Relaxed structures: P6/mmm CoSn(20-21) on Fm-3m Pt(111)

2 cells of CoSn(20-21) on 14 of Pt(111), with [2-1-1-6] along [11-2]; the film is strained by −1.1% and −4.4% in the plane and +2.3% along its normal. The learned potential PET-MAD placed the film on the substrate, for up to three pairs of terminations. DFT then relaxed up to 6 Å on each side of the interface, with the rest of the substrate held and the rest of the film rigid, and the same atoms of each slab alone.

The interface (36 Co, 84 Pt and 36 Sn atoms), relaxed in r2SCAN+rVV10:
156
Lattice="-8.3482 -4.8199 0 2.7828 -9.6397 0 0 0 38.4" pbc="T T F"
Pt -4.172 -13.652 7.101
Pt -5.564 -11.242 7.101
Pt -2.781 -11.242 7.101
Pt 0.002 -11.242 7.101
Pt -6.955 -8.832 7.101
Pt -4.172 -8.832 7.101
Pt -1.389 -8.832 7.101
Pt 1.393 -8.832 7.101
Pt -5.564 -6.422 7.101
Pt -2.781 -6.422 7.101
Pt 0.002 -6.422 7.101
Pt -4.172 -4.012 7.101
Pt -1.39 -4.012 7.101
Pt 0.002 -1.602 7.101
Pt -5.565 -12.853 9.392
Pt -4.173 -10.443 9.392
Pt -1.39 -10.443 9.392
Pt -5.565 -8.033 9.392
Pt -2.782 -8.033 9.392
Pt 0.001 -8.033 9.392
Pt -6.956 -5.623 9.392
Pt -4.173 -5.623 9.392
Pt -1.39 -5.623 9.392
Pt 1.392 -5.623 9.392
Pt -5.565 -3.213 9.392
Pt -2.782 -3.213 9.392
Pt 0.001 -3.213 9.392
Pt -1.391 -0.803 9.392
Pt -4.174 -12.05 11.644
Pt -5.565 -9.64 11.644
Pt -2.783 -9.64 11.644
Pt 0 -9.64 11.644
Pt -6.957 -7.23 11.644
Pt -4.174 -7.23 11.644
Pt -1.391 -7.23 11.644
Pt 1.391 -7.23 11.644
Pt -5.565 -4.82 11.644
Pt -2.783 -4.82 11.644
Pt 0 -4.82 11.644
Pt -4.174 -2.41 11.644
Pt -1.391 -2.41 11.644
Pt 0 0 11.644
Pt -5.564 -11.253 13.862
Pt -2.762 -11.242 13.865
Pt -6.941 -8.826 13.892
Pt -4.18 -8.817 13.869
Pt -1.394 -8.831 13.877
Pt 1.386 -8.835 13.888
Pt -5.552 -6.409 13.911
Pt -2.763 -6.41 13.894
Pt -0.015 -6.429 13.881
Pt -6.944 -4.025 13.882
Pt -4.137 -4.012 13.88
Pt -1.358 -4.008 13.916
Pt -2.762 -1.6 13.879
Pt 0.024 -1.608 13.912
Pt -5.566 -12.852 16.114
Pt -4.138 -10.452 16.061
Pt -1.352 -10.421 16.145
Pt -2.778 -8.018 16.126
Pt 1.345 -5.656 16.083
Pt -5.523 -3.203 16.095
Pt 1.394 -10.421 16.15
Pt -5.554 -7.995 16.166
Pt -0.022 -8.043 16.174
Pt -6.926 -5.61 16.207
Pt -4.111 -5.607 16.157
Pt -1.375 -5.597 16.226
Pt -2.716 -3.188 16.157
Pt 0.056 -3.213 16.212
Pt -5.573 -9.793 18.223
Pt -4.132 -12.052 18.416
Pt -1.326 -11.989 18.387
Pt -2.812 -9.641 18.401
Pt 2.75 -9.552 18.402
Pt -5.384 -4.798 18.389
Pt -4.151 -7.239 18.493
Pt -1.43 -7.177 18.495
Pt 1.356 -7.222 18.452
Pt -1.304 -2.265 18.466
Pt -6.923 -7.135 18.631
Pt 0.102 -4.768 18.608
Pt -2.625 -4.682 18.56
Pt -0.022 -9.581 18.68
Sn -5.344 -8.67 20.459
Sn -6.719 -4.086 20.46
Co -2.881 -8.401 20.645
Co 1.991 -8.346 20.617
Co 1.36 -5.915 20.586
Co -4.265 -3.681 20.588
Co -0.03 -1.226 20.588
Sn -1.914 -10.762 20.668
Sn -3.343 -5.973 20.741
Sn -0.425 -7.763 20.844
Co 0.575 -3.517 20.778
Sn -1.881 -3.015 20.882
Sn 1.012 -9.988 22.298
Sn -0.381 -5.181 22.364
Sn -5.605 -11.723 22.653
Co -6.323 -9.329 22.702
Co -1.407 -9.31 22.694
Co -2.09 -6.962 22.729
Co -7.735 -4.516 22.694
Co -3.497 -2.132 22.686
Sn -7.026 -6.904 22.753
Co -2.822 -4.504 22.752
Sn -3.867 -8.722 23.016
Sn -5.269 -3.893 23.008
Sn -2.474 -10.922 24.415
Sn -3.869 -6.107 24.43
Co -4.235 -12.685 24.71
Co -4.925 -10.275 24.715
Co -0.058 -10.286 24.688
Co -5.615 -7.874 24.733
Sn -0.723 -7.87 24.728
Co -1.446 -5.466 24.718
Co -6.318 -5.442 24.731
Sn -2.121 -3.044 24.729
Sn 2.353 -9.635 25.025
Sn 0.976 -4.825 25.04
Sn -5.946 -11.843 26.459
Sn -7.337 -7.023 26.459
Co 0.625 -8.793 26.732
Co -0.069 -6.399 26.732
Co -0.767 -3.973 26.732
Co -1.46 -1.579 26.732
Co -3.538 -11.206 26.778
Sn -4.252 -8.802 26.78
Co -4.929 -6.386 26.778
Sn -5.643 -3.982 26.78
Sn -1.121 -10.569 27.091
Sn -2.513 -5.749 27.091
Sn -1.046 -7.94 28.505
Sn -2.438 -3.12 28.505
Sn 1.967 -9.735 28.695
Sn 0.575 -4.915 28.695
Co -2.143 -12.168 28.798
Co -2.849 -9.695 28.795
Co -3.534 -7.348 28.798
Co 1.359 -7.3 28.762
Co -4.24 -4.875 28.795
Co -0.032 -2.48 28.762
Sn -4.534 -11.488 29.182
Sn -5.925 -6.668 29.182
Co -5.662 -13.173 30.628
Co -6.388 -10.583 30.61
Co -7.053 -8.353 30.628
Co -7.78 -5.763 30.61
Sn -1.469 -10.639 30.809
Sn -4.495 -8.868 30.824
Co -2.037 -8.193 30.768
Sn -2.861 -5.82 30.809
Sn -5.886 -4.048 30.824
Co -3.428 -3.373 30.768
Sn 0.362 -7.592 31.284
Sn -1.029 -2.772 31.284

The strained slab of P6/mmm CoSn(20-21) alone (36 Co and 36 Sn atoms), relaxed in r2SCAN+rVV10:
72
Lattice="-8.3482 -4.8199 0 2.7828 -9.6397 0 0 0 25.6" pbc="T T F"
Sn -5.361 -9.096 7.214
Sn -6.753 -4.276 7.214
Sn -2.128 -10.836 7.716
Sn -0.515 -7.793 7.666
Sn -3.519 -6.016 7.716
Sn -1.906 -2.973 7.666
Co -2.961 -8.466 7.768
Co -4.353 -3.646 7.768
Co 2.059 -8.28 7.9
Co 1.411 -6.123 7.943
Co 0.667 -3.461 7.9
Co 0.02 -1.303 7.943
Sn 0.93 -9.988 9.337
Sn -0.461 -5.168 9.337
Co -6.345 -9.383 9.74
Co -1.458 -9.303 9.725
Co -2.139 -6.97 9.725
Co -7.736 -4.563 9.74
Co -2.85 -4.484 9.725
Co -3.531 -2.15 9.725
Sn -5.532 -11.758 9.859
Sn -6.923 -6.938 9.859
Sn -3.949 -8.723 10.027
Sn -5.34 -3.903 10.027
Sn -2.467 -10.911 11.45
Sn -3.859 -6.091 11.45
Co -0.059 -10.274 11.743
Sn -0.731 -7.859 11.737
Co -1.45 -5.455 11.743
Sn -2.123 -3.039 11.737
Co -4.206 -12.697 11.814
Co -4.907 -10.264 11.813
Co -5.597 -7.877 11.814
Co -6.298 -5.444 11.813
Sn 2.36 -9.646 12.064
Sn 0.969 -4.826 12.064
Sn -5.937 -11.843 13.509
Sn -7.328 -7.023 13.509
Co -3.529 -11.206 13.828
Sn -4.242 -8.802 13.83
Co 0.634 -8.793 13.782
Co -4.92 -6.386 13.828
Co -0.059 -6.399 13.782
Sn -5.634 -3.982 13.83
Co -0.758 -3.973 13.782
Co -1.451 -1.58 13.782
Sn -1.112 -10.569 14.141
Sn -2.504 -5.75 14.141
Sn -1.037 -7.94 15.555
Sn -2.429 -3.12 15.555
Sn 1.976 -9.735 15.745
Sn 0.584 -4.915 15.745
Co -2.134 -12.168 15.848
Co -2.84 -9.695 15.845
Co -3.525 -7.348 15.848
Co 1.368 -7.3 15.812
Co -4.231 -4.875 15.845
Co -0.023 -2.48 15.812
Sn -4.525 -11.488 16.232
Sn -5.916 -6.668 16.232
Co -5.653 -13.173 17.678
Co -6.379 -10.583 17.66
Co -7.044 -8.353 17.678
Co -7.771 -5.763 17.66
Co -2.028 -8.193 17.818
Co -3.419 -3.373 17.818
Sn -1.46 -10.64 17.859
Sn -4.486 -8.868 17.874
Sn -2.852 -5.82 17.859
Sn -5.877 -4.048 17.874
Sn 0.371 -7.593 18.334
Sn -1.02 -2.773 18.334
